Computed properties of BaBi2F12 (P-1)

The starting structure is a guess, made by putting other elements into another crystal's structure, and relaxing or resizing it with learned potentials.

r2SCAN+D3(BJ): meta-GGA DFT (our DFT code), gave the structure
HSE06+D3(BJ): hybrid DFT (our DFT code), at the r2SCAN+D3(BJ) geometry
rVV10: plane-wave DFT (our DFT code), relaxed for itself

Computing times, on virtual CPUs of a shared Intel Xeon server
Method | k-points | One run
r2SCAN+D3(BJ) (our DFT code) | 5×5×3 | 3.2 min on 1 CPU
r2SCAN+D3(BJ) (VASP) | 5×5×3 | not given
rVV10 (our DFT code) | 5×5×3 | 2.1 min on 1 CPU
r2SCAN+D4 (our DFT code) | 5×5×3 | 62 s on 1 CPU
HISS (our DFT code) | 3×3×2 | 2.2 min on 1 CPU
HSE06+D3(BJ) (our DFT code) | 3×3×2 | 2 min on 1 CPU
One run is the wall time to compute the 15-atom cell from scratch, at fixed geometry with those k-points, plus any analysis of its bands, orbitals and charges, which differs between methods. Semilocal runs correct the energies, forces and stresses of HISS (our DFT code) and HSE06+D3(BJ) (our DFT code) for a coarse k-mesh, and a single run's time leaves them out.

Spin-orbit coupling is left out of the properties listed below, though the crystal holds Bi. The HSE06+D3(BJ) k-mesh is coarse, which can put its gap about 0.05 eV off.

The crystal is triclinic (P-1). Its primitive cell in extended XYZ format, in Å:
15
Lattice="4.9826 0.213 0.2521 -0.8216 4.9331 -0.2174 -0.6058 -1.6328 8.8963" pbc="T T T"
F -0.316 0.905 7.524
F 3.871 2.608 1.407
F -0.375 3.571 6.13
F 3.93 -0.058 2.801
F 0.518 1.177 4.767
F 3.037 2.337 4.164
F 0.531 3.686 3.353
F 3.025 -0.172 5.578
F 1.434 1.32 1.945
F 2.122 2.193 6.986
F 1.565 3.817 0.739
F 1.99 -0.304 8.192
Ba 0 0 0
Bi 1.336 0.442 6.39
Bi 2.22 3.071 2.541

Band gap (eV): r2SCAN+D3(BJ) gives 3.48, HSE06+D3(BJ) gives 4.89, rVV10 gives 2.30
Formation energy (eV/atom): r2SCAN+D3(BJ) gives −2.511, rVV10 gives −2.389
Volume per atom (Å³): r2SCAN+D3(BJ) gives 14.64, rVV10 gives 15.00
Bulk modulus (GPa): rVV10 gives 26
Harmonic-mean electron mass (m_e): r2SCAN+D3(BJ) gives 0.955, HSE06+D3(BJ) gives 0.925, rVV10 gives 0.863
Shear modulus (GPa): rVV10 gives 15

In r2SCAN+D3(BJ) the gap is direct; the valence edge is mainly F p; the conduction edge is mainly F p and Bi s.

At 0 K, rVV10 finds no imaginary vibration at the zone centre.